Relaxed point defects in S12TeMg13 (C2/m)

Each is one defect in a periodic cell, named by the atoms that it adds and removes. Nearby atoms may have rearranged, and its site needn't be the most stable one. Unless it was free, the lattice is the bulk crystal's, which may come from another functional.

One interstitial H atom (HMg130S120Te10, charge +1), loosely relaxed in r2SCAN:
261
Lattice="6.1676 9.3101 0.0021 6.1676 -9.3101 0.0021 -1.153 0 -41.3918" pbc="T T T"
S 5.01 -5.586 -41.364
S 5.007 -1.854 -41.382
S 11.152 0.019 -41.328
Mg 6.474 -3.694 -40.503
Mg 6.468 0.007 -40.507
Mg 6.464 3.721 -40.511
Mg 0.295 -1.942 -40.422
Mg 0.284 2.003 -40.292
Te 8.469 -1.818 -39.677
Te 2.167 0.022 -39.659
Te 2.231 -3.724 -39.633
Te 8.411 1.859 -39.638
Te 2.257 3.77 -39.627
Mg 4.006 -1.84 -38.577
Mg 4.01 1.864 -38.569
Mg 3.997 -5.561 -38.525
Mg 4.007 5.608 -38.495
Mg 10.12 0.024 -38.358
S 5.574 -7.423 -37.859
S 5.6 -3.701 -37.911
S 5.583 0.009 -37.914
S 5.588 3.735 -37.9
S 5.582 7.468 -37.879
Mg 7.279 -5.56 -36.997
Mg 7.262 -1.852 -37.031
Mg 1.116 0.006 -37.002
Mg 7.256 1.887 -37.016
Mg 7.272 5.594 -37.004
S 2.782 -1.849 -36.263
S 2.78 1.872 -36.263
S 2.78 -5.572 -36.243
S 8.918 0.012 -36.198
S 2.775 5.609 -36.24
Mg 4.452 -3.703 -35.484
Mg 4.451 0.009 -35.488
Mg 4.45 3.728 -35.484
Mg 4.452 7.45 -35.45
Mg 4.447 -7.418 -35.443
S 6.136 -5.567 -34.73
S 6.132 -1.851 -34.737
S -0.038 0.011 -34.733
S 6.13 1.873 -34.736
S 6.133 5.595 -34.732
Mg 7.829 -3.709 -33.902
Mg 1.668 -1.853 -33.914
Mg 7.814 0.008 -33.883
Mg 1.668 1.872 -33.915
Mg 7.829 3.734 -33.905
S 3.338 -3.714 -33.153
S 3.337 0.009 -33.157
S 3.337 3.734 -33.154
S 9.505 -1.853 -33.139
S 9.504 1.873 -33.139
Mg 5.019 -5.574 -32.352
Mg 5.015 -1.854 -32.361
Mg 5.014 1.872 -32.36
Mg 5.019 5.591 -32.354
Mg 11.187 0.008 -32.349
S 6.698 -3.714 -31.604
S 0.532 -1.854 -31.61
S 6.694 0.009 -31.601
S 0.533 1.87 -31.61
S 6.698 3.73 -31.605
Mg 2.22 -3.716 -30.804
Mg 8.388 -1.856 -30.795
Mg 2.221 0.006 -30.806
Mg 8.387 1.87 -30.794
Mg 2.22 3.729 -30.803
S 3.899 -5.579 -30.039
S 3.898 -1.855 -30.042
S 10.067 0.006 -30.035
S 3.898 1.867 -30.043
S 3.898 5.59 -30.039
Mg 5.585 -7.443 -29.247
Mg 5.582 -3.718 -29.246
Mg 5.581 0.004 -29.246
Mg 5.582 3.728 -29.247
Mg 5.584 7.452 -29.247
S 7.263 -5.581 -28.487
S 7.264 -1.857 -28.486
S 1.096 0.004 -28.492
S 7.263 1.867 -28.487
S 7.263 5.59 -28.487
Mg 8.949 -3.721 -27.689
Mg 2.781 -1.859 -27.694
Mg 8.949 0.004 -27.688
Mg 2.78 1.866 -27.694
Mg 8.949 3.729 -27.689
S 4.463 -7.444 -26.928
S 4.463 -3.72 -26.928
S 4.462 0.004 -26.93
S 4.462 3.727 -26.928
S 4.463 7.451 -26.928
Mg 6.146 -5.584 -26.138
Mg 6.146 -1.859 -26.137
Mg -0.021 0.002 -26.141
Mg 6.146 1.865 -26.137
Mg 6.146 5.589 -26.138
S 7.827 -3.722 -25.37
S 1.659 -1.86 -25.372
S 7.828 0.002 -25.368
S 1.659 1.864 -25.372
S 7.827 3.727 -25.369
Mg 3.344 -3.722 -24.584
Mg 9.512 -1.861 -24.582
Mg 3.344 0.001 -24.585
Mg 9.513 1.864 -24.582
Mg 3.344 3.725 -24.584
S 5.026 -5.584 -23.812
S 5.026 -1.861 -23.812
S 11.194 0.001 -23.812
S 5.026 1.863 -23.812
S 5.026 5.587 -23.812
Mg 6.709 -7.447 -23.028
Mg 6.709 -3.723 -23.028
Mg 6.709 0.001 -23.027
Mg 6.709 3.725 -23.027
Mg 6.709 7.449 -23.028
S 2.224 -3.723 -22.256
S 8.392 -1.862 -22.254
S 2.224 0.001 -22.257
S 8.392 1.863 -22.254
S 2.224 3.725 -22.256
Mg 3.908 -5.586 -21.474
Mg 3.908 -1.862 -21.474
Mg 10.076 0 -21.473
Mg 3.908 1.862 -21.474
Mg 3.908 5.586 -21.474
S 5.59 -7.448 -20.695
S 5.591 -3.725 -20.696
S 5.591 0 -20.695
S 5.59 3.724 -20.695
S 5.59 7.448 -20.696
Mg 7.274 -5.586 -19.918
Mg 7.274 -1.863 -19.918
Mg 1.106 0 -19.92
Mg 7.274 1.862 -19.919
Mg 7.274 5.586 -19.918
S 8.958 -3.725 -19.137
S 2.789 -1.863 -19.138
S 8.957 0 -19.136
S 2.79 1.862 -19.138
S 8.957 3.724 -19.136
Mg 4.472 -7.448 -18.363
Mg 4.472 -3.725 -18.365
Mg 4.472 -0.001 -18.364
Mg 4.472 3.724 -18.364
Mg 4.472 7.447 -18.364
S 6.155 -5.587 -17.58
S 6.155 -1.863 -17.579
S -0.013 -0.001 -17.581
S 6.155 1.861 -17.58
S 6.155 5.585 -17.58
Mg 7.837 -3.725 -16.809
Mg 1.668 -1.863 -16.81
Mg 7.837 -0.001 -16.808
Mg 1.668 1.861 -16.81
Mg 7.837 3.723 -16.809
S 3.354 -3.726 -16.023
S 9.521 -1.863 -16.019
S 3.353 -0.001 -16.023
S 9.52 1.86 -16.018
S 3.353 3.723 -16.023
Mg 5.035 -5.588 -15.254
Mg 5.034 -1.863 -15.255
Mg 11.202 -0.002 -15.251
Mg 5.034 1.86 -15.255
Mg 5.034 5.584 -15.254
S 6.717 -7.449 -14.463
S 6.718 -3.725 -14.466
S 6.719 -0.002 -14.463
S 6.718 3.721 -14.465
S 6.717 7.446 -14.463
Mg 2.231 -3.728 -13.703
Mg 8.4 -1.865 -13.697
Mg 2.23 -0.002 -13.703
Mg 8.399 1.86 -13.697
Mg 2.231 3.723 -13.703
S 3.917 -5.589 -12.903
S 3.916 -1.865 -12.906
S 10.083 -0.002 -12.9
S 3.916 1.859 -12.906
S 3.916 5.584 -12.903
Mg 5.595 -7.451 -12.143
Mg 5.597 -3.726 -12.145
Mg 5.6 -0.003 -12.148
Mg 5.597 3.72 -12.146
Mg 5.595 7.445 -12.143
S 7.28 -5.587 -11.353
S 1.113 -0.003 -11.356
S 7.28 5.581 -11.354
S 7.282 -1.865 -11.348
S 7.281 1.858 -11.349
Mg 8.96 -3.727 -10.586
Mg 2.791 -1.869 -10.598
Mg 8.959 -0.003 -10.584
Mg 2.79 1.862 -10.598
Mg 8.959 3.72 -10.586
S 4.48 -3.727 -9.785
S 10.646 -1.867 -9.778
S 4.485 -0.005 -9.794
S 10.646 1.858 -9.778
S 4.48 3.718 -9.787
Mg 6.16 -5.587 -9.038
Mg 6.166 -1.87 -9.031
Mg -0.009 -0.004 -9.04
Mg 6.165 1.86 -9.032
Mg 6.159 5.576 -9.04
S 1.672 -1.872 -8.256
S 1.671 1.861 -8.255
S 7.84 -3.731 -8.235
S 7.84 -0.005 -8.235
S 7.84 3.72 -8.236
Mg 3.345 -3.727 -7.479
Mg 9.508 -1.867 -7.474
Mg 3.366 -0.006 -7.521
Mg 9.508 1.856 -7.474
Mg 3.346 3.714 -7.485
S 5.042 -5.589 -6.655
S 5.05 -1.87 -6.658
S 11.218 -0.007 -6.654
S 5.049 1.857 -6.662
S 5.04 5.573 -6.658
Mg 6.724 7.416 -5.95
Mg 6.722 -7.435 -5.941
Mg 6.729 -3.723 -5.904
Mg 6.727 -0.005 -5.902
Mg 6.728 3.71 -5.903
S 2.267 -0.007 -5.22
S 8.397 -5.601 -5.14
S 8.394 -1.867 -5.129
S 8.395 1.856 -5.129
S 8.389 5.582 -5.136
Mg 3.902 -5.592 -4.383
Mg 3.923 -1.883 -4.373
Mg 10.062 -0.002 -4.382
Mg 3.922 1.857 -4.38
Mg 3.898 5.575 -4.385
S 5.599 -7.47 -3.495
S 5.586 -3.726 -3.485
S 5.592 -0.002 -3.48
S 5.571 3.704 -3.479
S 5.599 7.442 -3.512
Mg 1.071 -0.024 -3.106
Mg 7.156 -5.593 -2.862
Mg 7.166 -1.864 -2.818
Mg 7.166 1.855 -2.813
Mg 7.157 5.573 -2.832
Te 8.941 -3.758 -1.756
Te 2.756 -1.85 -1.751
Te 8.953 3.739 -1.761
Te 8.983 -0.009 -1.744
Te 2.731 1.838 -1.738
Mg 10.875 -1.942 -0.999
Mg 4.708 -3.711 -0.879
Mg 4.714 -0.002 -0.894
Mg 10.839 1.934 -0.912
Mg 4.712 3.713 -0.882
H 1.088 0.415 -0.701
S 6.16 1.862 -0.01
S 6.179 5.588 -0.044

One interstitial H atom (HMg130S120Te10, charge -1), loosely relaxed in r2SCAN:
261
Lattice="6.1676 9.3101 0.0021 6.1676 -9.3101 0.0021 -1.153 0 -41.3918" pbc="T T T"
S 5.035 -5.583 -41.384
S -1.135 -0.002 -41.377
S 5.022 -1.835 -41.344
S 5.021 5.559 -41.34
Mg 6.525 -3.732 -40.548
Mg 0.358 -1.855 -40.548
Mg 0.343 1.863 -40.525
Mg 6.183 0.273 -40.389
Mg 6.183 3.451 -40.39
Te 2.137 -3.779 -39.621
Te 8.301 -1.806 -39.618
Te 2.307 0.025 -39.649
H 5.354 1.861 -39.64
Te 8.399 1.863 -39.596
Te 2.307 3.7 -39.65
Mg 4.015 -5.574 -38.573
Mg 4.022 -1.916 -38.605
Mg 10.185 -0.011 -38.578
Mg 4.023 5.641 -38.608
Mg 4.065 1.862 -38.35
S 5.599 -7.447 -37.877
S 5.586 -3.758 -37.861
S 5.586 7.483 -37.861
S 5.59 -0.103 -37.671
S 5.589 3.828 -37.672
Mg 7.275 -5.588 -37.041
Mg 7.263 -1.874 -36.976
Mg 1.108 0.003 -37.043
Mg 7.239 1.862 -36.999
Mg 7.262 5.599 -36.977
S 2.789 -5.592 -36.21
S 2.765 -1.874 -36.219
S 8.957 0.007 -36.209
S 2.765 1.862 -36.18
S 2.765 5.599 -36.22
Mg 4.451 -7.448 -35.505
Mg 4.447 -3.734 -35.498
Mg 4.447 7.459 -35.499
Mg 4.445 -0.038 -35.437
Mg 4.445 3.763 -35.438
S 6.14 -5.592 -34.699
S -0.027 0.006 -34.701
S 6.139 1.862 -34.658
S 6.138 -1.895 -34.642
S 6.138 5.62 -34.642
Mg 7.826 -3.727 -33.912
Mg 1.659 -1.859 -33.914
Mg 7.83 0.001 -33.916
Mg 1.647 1.863 -33.9
Mg 7.83 3.724 -33.915
S 3.341 -3.727 -33.109
S 9.509 -1.859 -33.107
S 3.339 -0.003 -33.101
S 9.513 1.862 -33.108
S 3.338 3.728 -33.101
Mg 5.016 -5.586 -32.371
Mg 11.184 0.001 -32.369
Mg 5.022 1.862 -32.354
Mg 5.02 -1.874 -32.347
Mg 5.02 5.6 -32.348
S 6.707 -3.735 -31.555
S 0.539 -1.85 -31.557
S 6.705 -0.002 -31.56
S 0.535 1.862 -31.565
S 6.705 3.726 -31.56
Mg 2.219 -3.724 -30.806
Mg 8.387 -1.861 -30.805
Mg 2.218 0 -30.796
Mg 8.389 1.862 -30.805
Mg 2.218 3.725 -30.796
S 3.904 -5.587 -30.006
S 3.905 -1.863 -30.002
S 10.072 0.001 -30.004
S 3.903 1.862 -30.004
S 3.905 5.588 -30.002
Mg 5.579 -7.448 -29.246
Mg 5.584 -3.728 -29.246
Mg 5.586 0 -29.247
Mg 5.585 3.725 -29.247
Mg 5.584 7.453 -29.245
S 7.269 -5.589 -28.451
S 7.269 -1.863 -28.454
S 1.101 0.003 -28.453
S 7.268 1.862 -28.454
S 7.268 5.588 -28.454
Mg 8.949 -3.723 -27.688
Mg 2.782 -1.863 -27.69
Mg 8.949 0.001 -27.691
Mg 2.782 1.862 -27.689
Mg 8.949 3.724 -27.691
S 4.465 -7.448 -26.899
S 4.466 -3.724 -26.899
S 4.466 0 -26.9
S 4.466 3.725 -26.9
S 4.466 7.449 -26.899
Mg 6.146 -5.587 -26.134
Mg 6.147 -1.862 -26.135
Mg -0.021 0.001 -26.136
Mg 6.147 1.862 -26.135
Mg 6.147 5.587 -26.135
S 7.83 -3.724 -25.347
S 1.663 -1.862 -25.349
S 7.831 0 -25.348
S 1.664 1.862 -25.347
S 7.83 3.725 -25.348
Mg 3.345 -3.724 -24.579
Mg 9.512 -1.861 -24.577
Mg 3.345 0 -24.579
Mg 9.512 1.862 -24.578
Mg 3.345 3.724 -24.579
S 5.028 -5.586 -23.795
S 5.028 -1.862 -23.795
S 11.196 0.001 -23.793
S 5.028 1.862 -23.795
S 5.028 5.586 -23.795
Mg 6.71 -7.448 -23.022
Mg 6.71 -3.724 -23.022
Mg 6.71 0 -23.023
Mg 6.71 3.724 -23.023
Mg 6.71 7.448 -23.022
S 2.225 -3.724 -22.244
S 8.393 -1.862 -22.241
S 2.226 0 -22.243
S 8.393 1.862 -22.242
S 2.226 3.725 -22.243
Mg 3.908 -5.586 -21.468
Mg 3.908 -1.862 -21.468
Mg 10.076 0 -21.466
Mg 3.908 1.862 -21.468
Mg 3.908 5.586 -21.468
S 5.591 -7.448 -20.69
S 5.591 -3.724 -20.69
S 5.591 0 -20.69
S 5.591 3.724 -20.69
S 5.591 7.448 -20.69
Mg 7.274 -5.586 -19.911
Mg 7.274 -1.862 -19.911
Mg 1.107 0 -19.913
Mg 7.274 1.862 -19.912
Mg 7.274 5.586 -19.911
S 8.957 -3.724 -19.136
S 2.789 -1.862 -19.138
S 8.957 0 -19.137
S 2.79 1.862 -19.138
S 8.957 3.724 -19.137
Mg 4.473 -7.448 -18.357
Mg 4.473 -3.724 -18.357
Mg 4.473 0 -18.356
Mg 4.473 3.724 -18.356
Mg 4.473 7.448 -18.357
S 6.156 -5.586 -17.586
S 6.155 -1.862 -17.585
S -0.012 0 -17.588
S 6.155 1.862 -17.585
S 6.155 5.586 -17.585
Mg 7.84 -3.724 -16.8
Mg 1.672 -1.862 -16.802
Mg 7.839 0 -16.8
Mg 1.673 1.862 -16.802
Mg 7.839 3.724 -16.8
S 3.354 -3.724 -16.033
S 9.522 -1.862 -16.031
S 3.354 0 -16.033
S 9.521 1.862 -16.032
S 3.354 3.724 -16.033
Mg 5.04 -5.587 -15.246
Mg 5.039 -1.862 -15.244
Mg 11.207 0.001 -15.244
Mg 5.039 1.862 -15.245
Mg 5.039 5.587 -15.244
S 6.721 -7.448 -14.482
S 6.72 -3.724 -14.482
S 6.72 0 -14.481
S 6.72 3.724 -14.481
S 6.72 7.449 -14.482
Mg 2.238 -3.723 -13.692
Mg 8.406 -1.862 -13.69
Mg 2.238 0 -13.689
Mg 8.405 1.862 -13.69
Mg 2.239 3.724 -13.69
S 3.92 -5.588 -12.929
S 3.92 -1.863 -12.927
S 10.088 0.002 -12.927
S 3.92 1.862 -12.927
S 3.92 5.588 -12.927
Mg 5.609 -7.447 -12.133
Mg 5.607 -3.726 -12.135
Mg 5.605 0 -12.133
Mg 5.605 3.725 -12.133
Mg 5.607 7.451 -12.135
S 7.287 -5.586 -11.376
S 7.286 -1.862 -11.379
S 1.119 0.001 -11.378
S 7.287 1.862 -11.378
S 7.287 5.587 -11.379
Mg 8.973 -3.724 -10.575
Mg 2.805 -1.861 -10.577
Mg 8.974 0.001 -10.582
Mg 2.804 1.862 -10.576
Mg 8.974 3.724 -10.582
S 4.488 -3.73 -9.824
S 10.656 -1.855 -9.822
S 4.488 0 -9.821
S 10.658 1.863 -9.813
S 4.488 3.725 -9.821
Mg 6.179 -5.585 -9.013
Mg 6.177 -1.868 -9.03
Mg 0.012 0 -9.015
Mg 6.174 1.862 -9.025
Mg 6.177 5.593 -9.03
S 7.853 -3.724 -8.275
S 1.685 -1.861 -8.277
S 7.854 0 -8.281
S 1.683 1.863 -8.274
S 7.854 3.725 -8.281
Mg 3.372 -3.728 -7.475
Mg 9.539 -1.857 -7.473
Mg 3.364 0 -7.468
Mg 9.544 1.863 -7.472
Mg 3.363 3.725 -7.467
S 5.061 -5.587 -6.691
S 5.06 -1.877 -6.729
S 11.229 0.003 -6.69
S 5.055 1.862 -6.717
S 5.06 5.602 -6.728
Mg 6.755 -7.447 -5.881
Mg 6.756 -3.724 -5.884
Mg 6.748 -0.017 -5.926
Mg 6.748 3.742 -5.926
Mg 6.756 7.449 -5.885
S 8.416 -5.583 -5.173
S 8.431 -1.863 -5.182
S 2.248 -0.001 -5.177
S 8.414 1.862 -5.193
S 8.431 5.589 -5.182
Mg 3.936 -5.576 -4.357
Mg 3.943 -1.866 -4.405
Mg 10.104 -0.009 -4.356
Mg 3.936 1.863 -4.386
Mg 3.942 5.591 -4.405
S 5.603 -0.04 -3.64
S 5.603 3.765 -3.64
S 5.604 -7.448 -3.546
S 5.632 -3.704 -3.546
S 5.632 7.429 -3.546
Mg 7.205 1.862 -2.943
Mg 7.134 -5.578 -2.803
Mg 7.18 -1.837 -2.831
Mg 0.969 -0.006 -2.813
Mg 7.181 5.561 -2.835
Te 8.973 -3.723 -1.791
Te 2.802 -1.863 -1.793
Te 9.011 -0.024 -1.772
Te 2.754 1.863 -1.811
Te 9.011 3.751 -1.77
Mg 4.709 -0.004 -0.984
Mg 4.711 3.729 -0.985
Mg 4.684 -3.706 -0.778
Mg 10.851 -1.878 -0.773
Mg 10.851 1.863 -0.837
S 6.241 1.862 -0.708

One interstitial H atom (HMg130S120Te10, atomic moments summing to 0.5 μB), loosely relaxed in r2SCAN:
261
Lattice="6.1676 9.3101 0.0021 6.1676 -9.3101 0.0021 -1.153 0 -41.3918" pbc="T T T"
S 4.997 -5.59 -41.341
S 5.004 -1.854 -41.34
S 11.053 -0.004 -41.031
Mg 6.47 3.73 -40.554
Mg 6.476 -3.726 -40.526
Mg 0.287 -1.892 -40.458
Mg 6.489 0 -40.532
Mg 0.294 1.893 -40.418
Te 2.204 -3.722 -39.614
Te 8.378 -1.875 -39.604
Te 2.196 -0.003 -39.603
Te 8.349 1.872 -39.593
Te 2.24 3.74 -39.614
Mg 4.028 -1.863 -38.581
Mg 4.019 1.861 -38.55
Mg 4.005 -5.587 -38.543
Mg 10.151 0.004 -38.471
Mg 3.974 5.594 -38.444
S 5.567 -3.73 -37.853
S 5.57 -0.001 -37.852
S 5.572 -7.434 -37.828
S 5.559 3.735 -37.849
S 5.571 7.435 -37.829
Mg 7.243 -5.586 -36.993
Mg 7.235 -1.861 -36.997
Mg 1.088 -0.001 -36.988
Mg 7.237 1.87 -36.989
Mg 7.247 5.585 -36.989
S 2.759 -5.584 -36.223
S 2.764 -1.863 -36.23
S 8.923 -0.001 -36.206
S 2.762 1.866 -36.223
S 2.747 5.588 -36.199
Mg 4.429 -7.438 -35.465
Mg 4.431 -3.72 -35.485
Mg 4.427 -0.002 -35.485
Mg 4.433 3.718 -35.474
Mg 4.434 7.448 -35.458
S 6.119 -5.582 -34.69
S 6.117 -1.858 -34.695
S -0.051 0.002 -34.697
S 6.117 1.86 -34.694
S 6.118 5.582 -34.689
Mg 7.807 -3.721 -33.889
Mg 1.651 -1.862 -33.91
Mg 7.81 0 -33.895
Mg 1.65 1.864 -33.905
Mg 7.815 3.723 -33.904
S 3.325 -3.725 -33.125
S 9.491 -1.859 -33.114
S 3.326 0.001 -33.126
S 9.492 1.862 -33.117
S 3.325 3.726 -33.121
Mg 5.004 -5.584 -32.351
Mg 5 -1.86 -32.354
Mg 5.001 1.862 -32.35
Mg 11.173 0.001 -32.346
Mg 5.005 5.586 -32.349
S 6.688 -3.72 -31.574
S 0.522 -1.861 -31.58
S 6.688 0 -31.578
S 0.521 1.863 -31.578
S 6.69 3.723 -31.58
Mg 2.208 -3.724 -30.798
Mg 8.376 -1.86 -30.789
Mg 2.209 0.001 -30.8
Mg 8.374 1.863 -30.791
Mg 2.208 3.724 -30.797
S 3.892 -5.585 -30.017
S 3.89 -1.861 -30.015
S 10.059 0.001 -30.012
S 3.89 1.863 -30.013
S 3.892 5.586 -30.015
Mg 5.575 -7.447 -29.24
Mg 5.574 -3.723 -29.24
Mg 5.574 0.001 -29.243
Mg 5.576 3.724 -29.243
Mg 5.576 7.448 -29.241
S 7.259 -5.585 -28.463
S 7.258 -1.86 -28.461
S 1.092 0.001 -28.467
S 7.258 1.862 -28.46
S 7.258 5.586 -28.463
Mg 8.943 -3.723 -27.684
Mg 2.775 -1.862 -27.687
Mg 8.944 0.001 -27.682
Mg 2.775 1.862 -27.685
Mg 8.944 3.725 -27.685
S 4.459 -7.447 -26.907
S 4.46 -3.723 -26.908
S 4.459 0 -26.91
S 4.461 3.724 -26.91
S 4.459 7.449 -26.908
Mg 6.142 -5.586 -26.131
Mg 6.142 -1.861 -26.13
Mg -0.026 0.001 -26.134
Mg 6.141 1.862 -26.129
Mg 6.142 5.587 -26.131
S 7.826 -3.724 -25.354
S 1.658 -1.861 -25.357
S 7.826 0 -25.353
S 1.658 1.862 -25.357
S 7.826 3.725 -25.356
Mg 3.341 -3.722 -24.579
Mg 9.509 -1.861 -24.578
Mg 3.341 0.001 -24.581
Mg 9.508 1.863 -24.577
Mg 3.342 3.724 -24.58
S 5.023 -5.585 -23.801
S 5.024 -1.86 -23.801
S 11.191 0.001 -23.798
S 5.024 1.862 -23.801
S 5.023 5.587 -23.801
Mg 6.707 -7.447 -23.028
Mg 6.707 -3.722 -23.026
Mg 6.707 0.002 -23.025
Mg 6.707 3.725 -23.028
Mg 6.707 7.449 -23.027
S 2.223 -3.723 -22.25
S 2.222 0.002 -22.251
S 2.223 3.726 -22.25
S 8.39 -1.86 -22.25
S 8.391 1.864 -22.249
Mg 3.906 -5.585 -21.473
Mg 3.906 -1.86 -21.474
Mg 10.073 0.002 -21.471
Mg 3.906 1.863 -21.474
Mg 3.906 5.589 -21.473
S 5.591 -7.447 -20.7
S 5.59 -3.722 -20.698
S 5.59 0.002 -20.697
S 5.59 3.726 -20.698
S 5.59 7.451 -20.699
Mg 7.272 -5.584 -19.919
Mg 7.273 -1.859 -19.921
Mg 1.105 0.003 -19.923
Mg 7.273 1.864 -19.921
Mg 7.272 5.589 -19.92
S 8.956 -3.721 -19.142
S 2.79 -1.858 -19.144
S 8.957 0.003 -19.141
S 2.789 1.865 -19.145
S 8.956 3.727 -19.141
Mg 4.474 -7.445 -18.371
Mg 4.473 -3.721 -18.37
Mg 4.473 0.003 -18.369
Mg 4.473 3.728 -18.37
Mg 4.473 7.451 -18.371
S 6.156 -5.583 -17.588
S 6.157 -1.859 -17.591
S -0.012 0.003 -17.593
S 6.157 1.866 -17.591
S 6.156 5.59 -17.589
Mg 7.839 -3.72 -16.815
Mg 1.672 -1.858 -16.816
Mg 7.84 0.004 -16.815
Mg 1.672 1.865 -16.817
Mg 7.84 3.728 -16.814
S 3.357 -3.72 -16.039
S 9.524 -1.857 -16.037
S 3.357 0.004 -16.039
S 9.525 1.866 -16.038
S 3.356 3.728 -16.038
Mg 5.039 -5.581 -15.259
Mg 5.039 -1.857 -15.262
Mg 11.207 0.005 -15.26
Mg 5.04 1.866 -15.262
Mg 5.039 5.591 -15.26
S 6.723 -7.443 -14.484
S 6.723 -3.718 -14.486
S 6.724 0.005 -14.487
S 6.723 3.728 -14.486
S 6.723 7.453 -14.483
Mg 2.238 -3.72 -13.711
Mg 8.406 -1.858 -13.707
Mg 2.239 0.005 -13.71
Mg 8.406 1.868 -13.706
Mg 2.237 3.732 -13.71
S 3.921 -5.58 -12.925
S 3.922 -1.857 -12.928
S 10.091 0.005 -12.927
S 3.922 1.868 -12.928
S 3.922 5.592 -12.926
Mg 5.605 -7.442 -12.151
Mg 5.606 -3.717 -12.155
Mg 5.611 0.006 -12.158
Mg 5.607 3.729 -12.155
Mg 5.606 7.454 -12.15
S 7.289 -5.577 -11.376
S 7.29 -1.857 -11.372
S 1.125 0.007 -11.377
S 7.29 1.87 -11.371
S 7.291 5.589 -11.377
Mg 8.975 -3.717 -10.591
Mg 2.805 -1.86 -10.6
Mg 8.974 0.007 -10.595
Mg 2.806 1.873 -10.602
Mg 8.975 3.732 -10.588
S 4.496 -3.713 -9.815
S 10.662 -1.854 -9.808
S 4.5 0.007 -9.822
S 10.661 1.868 -9.808
S 4.498 3.728 -9.817
Mg 6.177 -5.574 -9.042
Mg 6.182 -1.859 -9.031
Mg 0.012 0.007 -9.04
Mg 6.183 1.872 -9.029
Mg 6.179 5.589 -9.042
S 7.859 -3.719 -8.26
S 1.691 -1.86 -8.273
S 7.861 0.005 -8.265
S 1.693 1.873 -8.277
S 7.859 3.733 -8.257
Mg 3.368 -3.712 -7.479
Mg 9.537 -1.856 -7.482
Mg 3.39 0.007 -7.523
Mg 9.534 1.868 -7.48
Mg 3.374 3.727 -7.49
S 5.062 -5.569 -6.7
S 5.067 -1.855 -6.68
S 11.235 0.004 -6.691
S 5.066 1.869 -6.68
S 5.064 5.584 -6.697
Mg 6.743 -7.42 -5.942
Mg 6.751 -3.712 -5.905
Mg 6.75 0.009 -5.906
Mg 6.756 3.731 -5.894
Mg 6.746 7.425 -5.933
S 8.431 -5.582 -5.166
S 8.425 -1.852 -5.16
S 2.295 0.005 -5.236
S 8.422 1.863 -5.155
S 8.423 5.597 -5.147
Mg 3.94 -5.578 -4.397
Mg 3.945 -1.869 -4.367
Mg 10.111 0.011 -4.39
Mg 3.946 1.875 -4.362
Mg 3.945 5.595 -4.391
S 5.613 -7.424 -3.577
S 5.609 7.44 -3.562
S 5.615 -3.712 -3.521
S 5.625 0.008 -3.514
S 5.609 3.722 -3.521
Mg 1.078 0.002 -3.115
Mg 7.184 -5.584 -2.877
Mg 7.195 -1.852 -2.866
Mg 7.186 1.867 -2.835
Mg 7.154 5.591 -2.774
Te 8.96 -3.718 -1.775
Te 2.794 -1.85 -1.752
Te 9.015 0.008 -1.759
Te 8.998 3.716 -1.779
Te 2.768 1.874 -1.743
H 0.646 0.13 -1.251
Mg 10.886 -1.863 -0.868
Mg 4.693 3.715 -0.863
Mg 4.7 -3.71 -0.842
Mg 4.69 0.005 -0.842
Mg 10.89 1.867 -0.828
S 6.183 5.588 -0.101
S 6.167 1.857 -0.001
